Relaxed surfaces of SnPb2Si6O24Al6 (P-3)

Miller indices refer to the conventional cell with roughly a = 5.2 Å, c = 22.8 Å. A slab's termination, or an adsorbate's site, needn't be the most stable one. Unless it was free, the lattice is the bulk crystal's, which may come from another functional.

A (01-13) slab (18 Al, 72 O, 6 Pb, 18 Si and 3 Sn atoms), relaxed in r2SCAN with the first 39 atoms held:
117
Lattice="5.2168 0 0 -2.6084 26.5047 0 0 0 25.2342" pbc="T T F"
O 1.594 3.829 11.139
Al 2.608 11.937 11.149
O -1.015 12.694 11.122
Al 0 20.803 11.131
O 1.606 21.542 11.092
Al 0 3.075 11.165
O 1.497 13.12 11.839
O -1.102 21.988 11.843
O 4.105 4.256 11.857
O 3.09 7.865 11.884
O 0.482 16.729 11.867
O -2.104 25.513 11.899
O 0 1.611 12.036
O 2.608 10.474 12.02
O 0 19.339 12.002
Si 2.608 3.908 12.422
Si 0 12.773 12.404
Si 2.608 21.635 12.388
Pb 0 6.51 12.626
Pb 2.608 15.374 12.608
Sn 0 24.194 12.617
Si 0 0.249 12.846
Si 2.608 9.111 12.83
Si 0 17.976 12.813
O 2.608 2.545 13.233
O 0 11.41 13.215
O 2.608 20.273 13.198
O -0.482 14.019 13.35
O 2.104 22.876 13.335
O 2.126 5.155 13.367
O 1.111 8.764 13.395
O -1.497 17.628 13.378
O 1.102 26.401 13.391
O 1.002 0.343 14.142
Al 2.608 1.081 14.104
O 3.624 9.191 14.113
Al 0 9.947 14.085
O 1.015 18.055 14.095
Al 2.608 18.81 14.069
O 4.14 1.464 7.293
O 1.542 10.325 7.275
O -1.073 19.172 7.258
Al 2.714 18.359 7.627
Al 2.705 0.662 7.675
Al 0.11 9.516 7.66
O 1.47 19.49 7.832
O 1.475 1.81 7.906
O -0.085 7.881 7.92
O 4.095 10.664 7.896
O 2.526 16.725 7.909
O -0.104 25.533 7.952
O 0.523 5.31 8.24
O 3.13 14.159 8.238
O 0.592 23.011 8.333
Si -0.016 1.559 8.517
Si 2.601 10.417 8.502
Si -0.008 19.265 8.474
Pb 2.393 4.288 8.774
Pb -0.213 13.138 8.757
Sn 2.272 21.961 8.79
Si -0.049 6.618 8.944
Si 2.557 15.468 8.936
Si -0.075 24.299 9.003
O 5.164 0.17 9.303
O 2.56 9.028 9.287
O -0.063 17.888 9.281
O 4.823 2.778 9.5
O 3.633 6.395 9.518
O 2.22 11.637 9.483
O 1.022 15.25 9.509
O -0.316 20.507 9.454
O -1.615 24.038 9.533
Al 2.554 7.604 10.219
O 3.503 15.845 10.247
Al -0.059 16.46 10.204
Al 2.538 25.257 10.245
O 0.9 6.992 10.251
O 0.856 24.7 10.318
O -0.856 23.689 14.917
Al 2.667 5.424 15.03
O 4.322 6.039 14.988
Al 0.054 14.281 15.015
O 1.709 14.893 14.983
Al 2.679 23.131 14.989
O 1.587 6.634 15.725
O -1.025 15.489 15.716
O 3.002 19.106 15.734
O 1.615 24.351 15.702
O 2.924 1.377 15.78
O 0.388 10.247 15.751
O 0.048 12.856 15.947
O 2.661 21.714 15.931
O 2.671 3.996 15.953
Si 0.075 24.09 16.231
Si 0.051 6.416 16.298
Si 2.658 15.266 16.29
Sn -2.272 26.427 16.444
Pb 2.822 8.746 16.477
Pb 0.216 17.596 16.46
Si 0.008 11.467 16.732
Si 2.625 20.325 16.717
Si 2.616 2.619 16.76
O -0.592 25.378 16.901
O -0.522 7.726 16.997
O 2.086 16.574 16.994
O 0.082 5.159 17.326
O 3.73 11.22 17.339
O 2.693 14.003 17.314
O 1.134 20.074 17.329
O 0.104 22.856 17.282
O 1.138 2.394 17.402
Al -0.106 3.525 17.607
Al 2.499 12.368 17.574
Al -0.096 21.222 17.559
O -1.532 20.42 17.942
O 3.682 2.712 17.976
O 1.066 11.559 17.959

A (01-12) slab (18 Al, 72 O, 6 Pb, 18 Si and 3 Sn atoms), relaxed in r2SCAN with the first 48 atoms held:
117
Lattice="5.2168 0 0 0 24.5039 0 0 0 28.2161" pbc="T T F"
O 0.482 17.251 11.491
O 1.606 22.126 11.489
O 1.111 9.145 11.738
O 0 11.787 11.979
Pb 2.608 15.796 12.009
O 0 19.807 12.038
O 4.115 22.448 12.301
O 3.624 9.453 12.514
O 4.735 14.341 12.526
Al 0 10.204 12.607
Si 0 18.333 12.622
Al 2.608 5.547 12.834
Si 2.608 22.013 12.783
O 3.113 1.416 12.915
O 4.202 6.296 12.928
O 3.72 17.9 13.125
Sn 0 0 13.415
O 2.608 20.54 13.367
O 2.608 3.964 13.462
O 1.497 6.604 13.704
O 1.015 18.208 13.901
O 2.104 23.088 13.914
Si 2.608 2.491 14.047
Al 2.608 18.957 13.995
Si 0 6.171 14.207
Al 0 14.3 14.222
O 0.482 10.162 14.303
O 1.593 15.051 14.315
O 1.102 2.056 14.529
O 0 4.697 14.792
Pb 2.608 8.708 14.821
O 0 12.717 14.85
O 4.105 15.359 15.091
O 3.611 2.378 15.34
O 4.735 7.252 15.338
Al 0 3.113 15.42
Si 0 11.243 15.435
Si 2.608 14.927 15.594
Al 2.608 23.057 15.609
O 3.091 18.917 15.691
O 4.215 23.792 15.689
O 3.72 10.811 15.938
O 2.608 13.453 16.179
Pb 0 17.462 16.208
O 2.608 21.473 16.237
O 1.506 24.114 16.5
O 1.015 11.119 16.714
O 2.126 16.007 16.726
O 4.296 19.64 7.322
O 3.049 16.689 7.557
Al 3.145 18.391 7.918
O 1.64 19.2 8.31
O 2.491 13.971 8.5
Si 2.506 15.574 8.638
Si 0.105 19.572 8.567
O 1.715 4.443 8.779
O 0.202 1.693 8.988
O 1.045 16.082 9.07
Sn 1.83 22.384 9.135
Al 0.512 3.329 9.393
O 4.43 18.407 9.358
O 0.217 23.549 9.367
O 0.154 20.936 9.559
O 4.27 4.135 9.872
Al 2.762 12.878 9.909
Al 5.025 16.823 9.908
Si 5.029 0.475 9.954
O 3.508 15.968 9.955
Si 2.695 4.362 10.065
O 3.183 8.514 10.148
O 4.425 13.31 10.107
O 3.463 0.472 10.353
O 2.568 11.129 10.446
Pb 4.916 7.335 10.626
O 1.915 2.999 10.711
O 2.413 5.558 11.11
Si 2.609 9.664 11.121
O 1.682 13.676 11.138
Al 2.362 1.397 11.288
Al 0.001 21.347 11.321
O 0.731 0.669 11.378
Si 0.112 13.26 11.398
Al 2.602 11.874 16.802
Si 2.549 19.999 16.764
Al 5.136 7.247 17.045
Si 5.209 23.877 16.994
O 0.032 3.124 17.185
O 1.611 7.609 17.299
O 1.065 19.669 17.377
Sn 3.251 1.876 17.598
O 4.657 5.676 17.745
Al 5.038 20.796 17.734
O 5.18 22.427 17.807
O 4.093 8.426 17.862
O 4.659 0.484 17.998
O 3.58 19.915 18.081
Si 0.259 4.303 18.288
Al 2.795 16.076 18.344
O 1.811 4.516 18.523
Si 2.597 8.071 18.546
O 2.8 12.002 18.539
O 4.341 16.938 18.475
Pb 0.112 10.364 18.864
Al 3.27 5.291 19.019
O 3.287 14.558 19.04
O 1.979 9.348 19.268
O 1.704 17.131 19.31
O 4.442 4.06 19.519
O 2.871 6.853 19.57
Si 2.515 13.146 19.612
O 0.945 13.413 19.824
Si 0.106 17.075 19.802
Pb 2.853 19.079 20.217
Al 4.696 14.189 20.309
O 4.957 18.511 20.455
O 5.073 15.823 20.763
O 3.496 13.063 20.907

A (2-1-12) slab (30 Al, 120 O, 10 Pb, 30 Si and 5 Sn atoms), relaxed in r2SCAN with the first 73 atoms held:
195
Lattice="9.0357 0 0 0 23.3669 0 0 0 27.0517" pbc="T T F"
O 1.813 4.963 11.247
O 7.166 4.942 11.341
Al 7.53 12.084 11.342
Si 3.012 0.865 11.448
Si 1.506 12.159 11.359
Al 6.024 0.935 11.464
O 6.387 8.079 11.466
O 2.704 8.058 11.56
O 4.46 0.185 11.81
O 3.012 2.41 11.802
O 6.024 2.596 11.845
Pb 4.518 14.236 11.835
O 4.574 4.823 11.86
O 6.311 20.404 12.117
Al 3.012 4.07 12.182
Si 6.024 4.142 12.199
O 2.667 20.381 12.214
O 1.851 0.074 12.295
Si 7.53 16.313 12.31
Al 1.506 16.385 12.327
O 7.242 0.052 12.392
O 8.98 15.632 12.649
Pb 0 6.22 12.675
O 7.53 17.859 12.665
O 1.506 18.045 12.707
O 0.058 20.27 12.699
O 1.814 12.397 12.949
O 7.166 12.376 13.043
Al 7.53 19.52 13.045
Si 1.506 19.59 13.061
Si 3.012 8.296 13.15
Al 6.024 8.371 13.167
O 6.387 15.513 13.168
O 2.704 15.492 13.263
O 4.462 7.616 13.489
O 3.012 9.842 13.504
O 6.024 10.031 13.548
Sn 4.518 21.62 13.526
O 4.573 12.257 13.563
O 6.331 4.381 13.789
O 2.649 4.359 13.883
Al 3.012 11.502 13.884
Si 6.024 11.577 13.902
Si 7.53 0.283 13.991
Al 1.506 0.353 14.007
O 1.869 7.497 14.009
O 7.222 7.476 14.102
O 7.53 1.828 14.345
O 1.506 2.014 14.387
O 0.056 4.241 14.403
Pb 0 13.653 14.377
O 8.978 22.97 14.352
Al 7.53 3.487 14.725
Si 1.506 3.559 14.741
O 1.793 19.821 14.659
O 7.185 19.799 14.757
O 6.369 22.858 14.838
Si 3.012 15.731 14.853
Al 6.024 15.803 14.87
O 2.724 22.836 14.935
Pb 4.518 5.637 15.217
O 4.462 15.05 15.192
O 3.012 17.277 15.207
O 6.024 17.463 15.25
O 4.576 19.688 15.242
O 6.332 11.815 15.492
O 2.649 11.793 15.586
Al 3.012 18.937 15.587
Si 6.024 19.008 15.604
Si 7.53 7.714 15.693
Al 1.506 7.789 15.71
O 1.869 14.931 15.711
O 7.222 14.909 15.805
O 2.133 19.945 7.262
O 2.134 1.04 7.416
O 6.984 20.281 7.543
O 7.135 0.294 7.59
O 0.109 21.865 7.713
Pb 7.998 6.871 7.78
O 1.532 13.956 7.971
Al 7.419 21.966 8.007
Sn 3.677 23.362 8.029
O 2.354 16.839 8.15
O 7.125 17.484 8.093
Al 1.869 18.487 8.149
O 2.67 11.482 8.2
O 6.443 11.933 8.216
Si 1.059 20.731 8.189
Si 7.461 19.018 8.423
O 6.759 14.71 8.474
O 0.167 19.19 8.502
O 6.467 5.725 8.719
Al 2.794 13.137 8.747
Si 7.358 1.346 8.828
O 7.398 2.975 8.761
O 4.433 13.665 8.768
Pb 0.3 15.362 8.763
Al 1.388 1.575 8.895
O 2.669 5.637 8.861
O 6.971 8.852 8.939
Si 5.992 13.347 8.905
O 2.233 8.904 8.98
Al 6.133 10.491 9.087
O 1.471 3.242 9.238
Si 2.969 10.323 9.198
Al 6.379 16.306 9.214
O 0.005 5.396 9.327
O 8.855 0.931 9.485
Al 7.46 4.525 9.574
Si 1.544 4.786 9.609
O 4.515 10.157 9.583
O 4.672 16.558 9.636
Si 3.132 16.926 9.627
O 1.801 21.092 9.585
O 6.135 0.921 9.777
O 2.811 18.584 9.753
O 7.089 21.734 9.806
O 2.641 0.65 9.876
Pb 4.396 6.547 9.862
O 6.86 19.178 9.932
O 4.628 20.742 10.158
Si 7.406 8.859 10.529
O 6.296 13.043 10.524
Al 3.032 20.218 10.493
Si 6.181 20.547 10.497
Al 1.542 8.832 10.567
O 2.573 13.069 10.557
O 7.172 10.493 10.678
O 1.922 10.622 10.737
O 7.199 16.1 10.745
O 2.199 16.153 10.695
O 8.925 8.4 10.815
O 0.046 12.574 10.973
Sn 8.995 22.474 11.058
Sn 0.041 20.766 15.993
O 8.99 7.299 16.079
O 0.11 11.473 16.237
O 1.837 3.772 16.307
O 7.114 9.25 16.315
O 6.837 3.72 16.357
O 1.864 9.38 16.374
O 2.74 6.83 16.528
O 6.462 6.804 16.494
Si 1.63 11.014 16.523
Al 7.494 11.041 16.485
Si 2.854 22.693 16.555
Al 6.003 23.021 16.559
O 4.408 22.498 16.894
O 2.176 0.695 17.12
Pb 4.64 13.326 17.19
O 6.394 19.223 17.176
O 1.946 21.506 17.246
O 6.225 1.288 17.299
O 2.901 18.952 17.275
Si 5.904 2.947 17.424
O 4.364 3.315 17.415
Si 7.492 15.087 17.442
O 4.52 9.716 17.469
Al 1.576 15.348 17.478
O 7.234 22.148 17.467
O 0.18 18.942 17.566
O 9.03 14.477 17.724
Al 2.657 3.567 17.838
O 7.565 16.631 17.814
Si 6.067 9.55 17.854
Al 2.903 9.382 17.965
Si 3.044 6.526 18.147
O 2.065 11.021 18.113
O 6.803 10.969 18.072
O 6.367 14.235 18.191
Al 7.647 18.298 18.157
Si 1.678 18.527 18.224
Pb 8.736 4.511 18.289
O 4.602 6.208 18.284
Al 6.242 6.736 18.305
O 2.569 14.148 18.332
O 1.637 16.898 18.29
O 8.868 0.683 18.55
Si 1.575 0.855 18.629
O 2.276 5.163 18.578
O 2.593 7.94 18.836
Al 7.167 1.386 18.903
O 6.682 3.034 18.902
O 6.366 8.39 18.852
Si 7.977 22.508 18.862
O 1.911 2.389 18.959
Sn 5.358 19.878 19.023
Al 1.617 21.274 19.044
O 7.504 5.917 19.081
Pb 1.038 13.002 19.272
O 8.927 21.375 19.339
O 1.9 19.579 19.462
O 2.052 22.959 19.508
O 6.902 18.833 19.636
O 6.903 23.294 19.79
